Relaxed surfaces of HfIr5Ga2 (I4/mmm)

Miller indices refer to the conventional cell with roughly a = 4.1 Å, c = 14.1 Å. A slab's termination, or an adsorbate's site, needn't be the most stable one. Unless it was free, the lattice is the bulk crystal's, which may come from another functional.

A (114) slab (8 Ga, 4 Hf and 20 Ir atoms), relaxed in RPBE:
32
Lattice="5.8153 0 0 2.9077 9.2429 0 0 0 21.9581" pbc="T T F"
Ga 5.816 8.378 7.275
Ga 2.908 8.437 7.369
Ir 1.519 1.369 7.612
Ir 4.297 1.369 7.612
Ir 2.908 3.754 7.741
Hf 5.815 3.773 7.686
Ir 4.306 6.173 7.724
Ir 7.325 6.172 7.724
Ga 5.815 6.575 9.739
Ir 4.385 8.771 9.745
Ir 7.246 8.771 9.745
Ir 5.815 1.936 9.83
Ga 2.908 6.589 9.802
Hf 2.908 1.946 9.914
Ir 1.421 4.347 10.013
Ir 4.394 4.347 10.013
Ir 4.394 6.917 11.945
Ir 7.237 6.917 11.945
Hf 5.815 0.075 12.044
Ir 2.908 0.085 12.128
Ir 1.43 2.493 12.213
Ir 4.385 2.493 12.213
Ga 2.908 4.675 12.156
Ga 5.815 4.689 12.219
Ir 4.306 5.092 14.234
Ir 7.325 5.091 14.234
Ir 2.908 7.51 14.217
Ir 1.389 0.651 14.346
Ir 4.426 0.652 14.346
Hf 5.815 7.49 14.272
Ga 2.908 2.826 14.589
Ga 5.815 2.886 14.683

A (114) slab with CO added as an adsorbate (1 C, 8 Ga, 4 Hf, 20 Ir and 1 O atoms), relaxed in RPBE with the first 16 atoms held:
34
Lattice="5.8153 0 0 2.9077 9.2429 0 0 0 21.9581" pbc="T T F"
Ga 5.816 8.378 6.025
Ga 2.908 8.437 6.119
Ir 1.519 1.369 6.362
Ir 4.297 1.369 6.362
Hf 5.815 3.773 6.436
Ir 2.908 3.754 6.491
Ir 4.306 6.173 6.474
Ir 7.325 6.172 6.474
Ga 5.815 6.575 8.489
Ir 4.385 8.771 8.495
Ir 7.246 8.771 8.495
Ir 5.815 1.936 8.58
Ga 2.908 6.589 8.552
Hf 2.908 1.946 8.664
Ir 1.421 4.347 8.763
Ir 4.394 4.347 8.763
Ir 4.374 6.921 10.713
Ir 7.257 6.923 10.714
Hf 5.816 0.063 10.792
Ir 2.908 0.081 10.86
Ga 2.907 4.665 10.887
Ir 1.422 2.481 10.958
Ir 4.393 2.482 10.959
Ga 5.815 4.706 10.952
Ir 4.302 5 12.963
Ir 7.328 4.999 12.964
Hf 5.814 7.432 12.991
Ir 1.402 0.66 13.08
Ir 4.414 0.659 13.081
Ir 2.908 7.421 13.208
Ga 2.907 2.789 13.325
Ga 5.815 2.868 13.4
C 2.905 7.528 15.054
O 2.901 7.575 16.22

A (114) slab with CO added as an adsorbate (1 C, 8 Ga, 4 Hf, 20 Ir and 1 O atoms), relaxed in RPBE with the first 16 atoms held:
34
Lattice="5.8153 0 0 2.9077 9.2429 0 0 0 21.9581" pbc="T T F"
Ga 5.816 8.378 6.025
Ga 2.908 8.437 6.119
Ir 1.519 1.369 6.362
Ir 4.297 1.369 6.362
Hf 5.815 3.773 6.436
Ir 2.908 3.754 6.491
Ir 4.306 6.173 6.474
Ir 7.325 6.172 6.474
Ga 5.815 6.575 8.489
Ir 4.385 8.771 8.495
Ir 7.246 8.771 8.495
Ir 5.815 1.936 8.58
Ga 2.908 6.589 8.552
Hf 2.908 1.946 8.664
Ir 1.421 4.347 8.763
Ir 4.394 4.347 8.763
Ir 4.381 6.91 10.683
Ir 7.25 6.91 10.685
Ir 2.907 0.079 10.838
Hf 5.815 0.053 10.825
Ga 2.907 4.656 10.893
Ga 5.814 4.697 10.948
Ir 1.421 2.482 10.968
Ir 4.393 2.482 10.97
Ir 4.3 5.078 12.965
Ir 7.33 5.078 12.965
Hf 5.815 7.446 12.982
Ir 2.908 7.479 13.049
Ir 1.418 0.688 13.14
Ir 4.395 0.688 13.14
Ga 2.907 2.858 13.353
Ga 5.815 2.94 13.365
C 2.921 8.935 14.472
O 2.906 9.021 15.674
